Relaxed structures: amorphous Sn53Ga25In22 oxide

A learned potential made each cell by melting and quenching, and DFT then relaxed it at 0 K.

A cell of the glass, with its volume free (Ga9In9O65Sn19), relaxed in r2SCAN+rVV10:
102
Lattice="10.8146 0 0 0 10.8146 0 0 0 10.8146" pbc="T T T"
O 4.725 9.528 0.004
Ga 7.259 6.582 0.104
O 7.771 3.267 0.22
Sn 1.567 5.386 0.356
O 6.483 1.182 0.492
O 8.568 7.83 0.532
O 8.912 10.478 0.509
In 0.567 10.674 0.451
O 1.697 3.374 0.565
O 3.614 1.105 0.972
O 10.308 5.685 0.986
In 3.6 7.852 1.029
Sn 8.556 1.648 1.12
O 1.705 9.152 1.547
Sn 5.215 0.053 1.602
O 7.25 5.494 1.585
In 5.918 3.831 1.68
Ga 8.412 9.07 1.89
O 9.781 3.01 2.117
O 2.215 6.25 2.132
O 0.959 0.884 2.203
Sn 2.552 2.394 2.154
O 6.8 9.855 2.345
Sn 8.963 4.783 2.355
O 4.84 6.719 2.406
In 0.427 7.385 2.357
O 3.978 3.828 2.647
O 4.077 9.401 2.595
O 9.033 0.767 2.942
O 9.97 8.965 2.899
O 7.111 3.006 3.103
Sn 2.105 10.116 3.331
O 5.466 0.985 3.43
O 7.623 7.787 3.358
Ga 10.571 1.778 3.541
O 1.243 3.138 3.519
O 10.415 5.715 3.509
Sn 3.735 5.58 3.632
In 5.641 8.341 3.64
O 2.937 1.114 3.732
In 7.386 0.403 4.108
O 1.235 8.316 4.146
O 8.045 5.084 4.19
O 0.481 0.141 4.756
Sn 0.507 4.483 4.785
Ga 8.259 6.811 4.754
Sn 6.835 3.61 5.034
O 2.292 5.461 4.99
O 4.29 7.25 4.989
Sn 10.272 9.134 5.015
Sn 4.328 0.549 5.111
O 5.319 4.941 5.076
O 3.148 9.731 5.062
O 10.152 2.773 5.157
O 5.912 9.951 5.233
O 8.523 10.001 5.519
O 7.54 1.806 5.653
O 9.712 7.372 5.661
O 4.887 2.359 5.849
In 2.447 7.876 5.804
O 6.971 7.321 6.116
Ga 5.37 6.37 6.267
Ga 1.113 0.323 6.608
O 8.05 4.167 6.602
O 0.193 5.094 6.609
O 2.91 0.8 6.789
O 0.878 9.25 6.795
Sn 7.071 9.279 6.821
Sn 9.035 2.354 6.914
Sn 3.679 2.611 7.427
O 10.325 0.832 7.503
O 1.669 2.95 7.629
O 2.124 6.885 7.563
Ga 1.721 5.038 7.671
O 3.563 4.576 7.835
In 9.246 5.405 7.8
O 4.901 6.828 7.946
O 5.469 9.645 7.93
O 9.807 3.401 8.427
O 6.105 4.101 8.37
O 8.268 9.243 8.364
O 7.817 1.407 8.514
O 10.243 7.122 8.495
Sn 1.1 8.221 8.685
O 4.714 1.666 8.859
Ga 4.84 8.395 9.077
O 2.955 9.01 9.089
Sn 9.161 10.78 9.168
Sn 4.79 5.309 9.336
Sn 0.642 2.724 9.431
O 0.933 4.785 9.374
Sn 6.45 2.559 9.62
O 8.332 5.833 9.636
O 10.805 9.655 9.576
In 3.559 0.168 9.7
O 1.688 0.998 9.738
Ga 9.83 6.873 10.297
O 5.617 7.059 10.322
O 10.087 1.547 10.42
O 3.285 6.161 10.445
O 0.895 7.345 10.647
O 5.003 3.789 10.693

A cell of the glass, with its volume free (Ga9In9O65Sn19), relaxed in r2SCAN+rVV10:
102
Lattice="10.9832 0 0 0 10.9832 0 0 0 10.9832" pbc="T T T"
Ga 9.391 1.735 0.085
O 8.1 2.978 0.241
O 2.561 8.598 0.248
O 6.622 4.851 0.35
Sn 6.723 9.142 0.278
O 0.647 10.972 0.268
Ga 8.757 4.757 0.436
O 7.112 7.228 0.453
Sn 3.819 10.203 0.458
O 1.874 2.78 0.736
O 10.494 4.012 0.758
O 1.653 6.039 0.845
Sn 6.192 2.926 1.013
O 10.516 8.911 1.332
Ga 3.416 5.306 1.353
O 4.332 3.567 1.482
O 5.112 9.19 1.642
O 9.693 1.031 1.791
O 6.501 1.178 1.828
Sn 1.372 7.93 1.817
O 8.027 9.655 1.757
O 3.46 0.529 1.903
O 8.695 5.762 2.037
O 4.854 6.267 1.996
Ga 6.735 5.9 2.079
Ga 0.207 10.901 2.228
Sn 2.874 2.537 2.396
In 0.238 4.991 2.361
In 8.984 7.802 2.649
O 1.572 9.735 2.834
Sn 8.014 0.466 2.875
O 6.664 4.132 2.894
O 2.404 4.539 2.929
O 0.068 6.951 2.991
O 1.265 1.341 3.144
O 2.857 7.432 3.084
Sn 4.879 7.926 3.205
O 6.843 7.381 3.29
Sn 2.937 10.916 3.824
O 10.114 10.788 3.974
O 3.777 1.874 4.08
O 8.568 2.191 4.051
O 10.976 3.903 4.08
O 4.322 9.584 4.384
In 10.691 1.879 4.484
In 2.669 5.968 4.553
O 7.217 10.83 4.576
Sn 7.543 3.928 4.659
O 9.096 8.115 4.714
O 4.505 7.044 5.074
O 9.018 5.249 5.187
Ga 9.999 9.555 5.397
O 2.167 0.484 5.62
O 6.73 5.613 5.67
O 3.659 4.554 5.795
In 3.156 2.516 5.95
Sn 10.811 4.758 5.893
O 1.098 6.253 5.88
Ga 8.119 6.966 5.885
O 6.727 2.738 6.021
Sn 7.779 1.039 6.062
O 1.069 2.923 6.169
O 0.652 9.228 6.249
In 4.898 8.817 6.329
O 9.606 1.962 6.416
O 6.898 8.368 6.629
Sn 5.05 5.704 6.657
O 9.035 10.375 6.764
O 9.459 7.116 7.234
Sn 2.038 10.36 7.269
O 4.054 10.359 7.379
O 4.088 7.204 7.598
In 0.532 7.542 7.559
O 6.759 0.225 7.652
O 3.998 2.252 7.784
Sn 10.943 2.4 7.811
O 10.532 4.363 7.843
Ga 7.707 9.592 7.804
O 0.996 0.726 8.322
O 5.273 4.778 8.401
O 7.224 6.377 8.537
O 2.01 8.832 8.506
In 5.071 0.733 8.762
O 1.6 6.23 8.884
Ga 8.843 7.098 9.036
O 1.939 3.338 9.191
Sn 3.928 3.637 9.288
O 10.481 8.215 9.374
Sn 3.093 7.422 9.465
O 7.963 8.889 9.516
O 10.643 2.36 9.807
O 3.168 0.404 9.949
In 0.512 4.869 10.038
Sn 5.949 6.186 9.978
O 4.94 7.939 10.037
O 8.907 0.221 10.138
O 9.549 5.775 10.107
O 5.253 2.437 10.186
Sn 1.534 1.515 10.261
O 3.891 5.446 10.419
O 5.582 10.54 10.446
Sn 10.122 9.738 10.498

A cell of the glass, with its volume free (Ga9In9O65Sn19), relaxed in r2SCAN+rVV10:
102
Lattice="10.893 0 0 0 10.893 0 0 0 10.893" pbc="T T T"
O 10.466 0.934 0.24
Sn 3.039 4.419 0.186
O 2.653 0.354 0.425
In 5.798 2.55 0.594
O 4 6.189 0.641
Sn 7.188 9.496 0.63
O 6.597 4.573 0.72
O 3.551 8.792 0.775
O 9.415 5.165 0.98
O 8.737 8.19 0.967
Sn 1.254 1.632 1.274
Sn 4.26 10.578 1.515
O 3.967 3.384 1.59
O 1.721 5.365 1.637
In 10.188 9.559 1.612
O 8.361 10.728 1.65
In 9.026 1.796 1.788
Ga 8.634 6.611 1.811
Sn 2.717 7.193 1.901
O 10.747 2.966 1.985
O 5.84 9.33 2.118
Ga 10.881 4.813 2.227
O 1.026 8.19 2.234
O 5.217 1.267 2.265
O 0.585 0.032 2.432
O 7.18 2.713 2.423
Ga 6.733 4.605 2.617
O 7.099 6.477 2.826
O 2.427 1.617 2.956
O 10.062 6.358 2.994
Ga 3.961 2.675 3.316
O 3.651 10.076 3.41
O 4.022 7.392 3.478
O 5.289 4.169 3.772
O 8.875 1.441 3.904
O 8.231 4.604 3.939
O 9.628 9.151 3.871
Sn 6.688 1.504 3.989
Sn 5.512 9.007 4.036
Sn 1.788 10.867 4.072
Sn 0.018 7.694 4.165
O 0.126 4.052 4.307
O 1.527 6.353 4.414
O 6.762 10.539 4.614
O 4.83 1.648 4.744
Ga 7.837 6.326 4.671
Sn 9.287 3.167 4.81
O 1.505 8.938 4.858
O 2.972 3.195 4.957
O 7.081 8.051 4.96
O 0.313 0.891 5.225
Sn 3.011 7.491 5.235
Sn 1.704 4.587 5.396
Ga 5.137 4.734 5.507
In 8.487 9.676 5.541
O 7.336 2.584 5.59
O 9.508 6.785 5.644
O 3.533 5.629 5.848
O 4.592 8.696 5.837
O 2.714 0.165 5.955
O 6.585 5.761 6.044
Sn 3.781 1.956 6.45
O 9.237 3.881 6.7
O 4.968 3.549 6.996
Sn 0.745 0.566 7.108
O 0.892 5.151 7.105
O 2.528 7.874 7.131
O 10.037 9.999 7.224
Ga 7.623 3.008 7.33
In 6.433 7.477 7.331
O 7.39 9.34 7.347
Sn 3.511 9.72 7.333
O 1.994 2.331 7.373
Sn 9.776 5.759 7.452
O 4.665 0.552 7.606
O 7.717 1.365 8.191
O 8.358 7.019 8.334
O 0.019 7.265 8.277
O 10.579 1.724 8.386
Ga 1.793 6.669 8.396
O 1.914 10.396 8.388
O 7.098 4.222 8.598
Ga 5.25 4.471 8.627
O 5.083 6.307 8.578
O 4.87 9.004 8.619
In 6.323 10.677 8.631
Sn 9.53 8.698 8.741
In 0.916 3.506 8.8
O 9.998 4.587 9.113
O 2.325 5.078 9.258
Sn 9.163 1.068 9.608
O 2.535 7.724 9.732
O 8.28 10.108 9.735
O 4.536 3.445 9.943
Sn 4.547 7.577 10.121
In 8.281 4.449 10.331
O 10.714 9.22 10.339
In 1.825 9.588 10.327
O 6.423 7.982 10.51
O 1.646 2.985 10.73
O 5.78 0.08 10.781
O 8.091 2.327 10.763
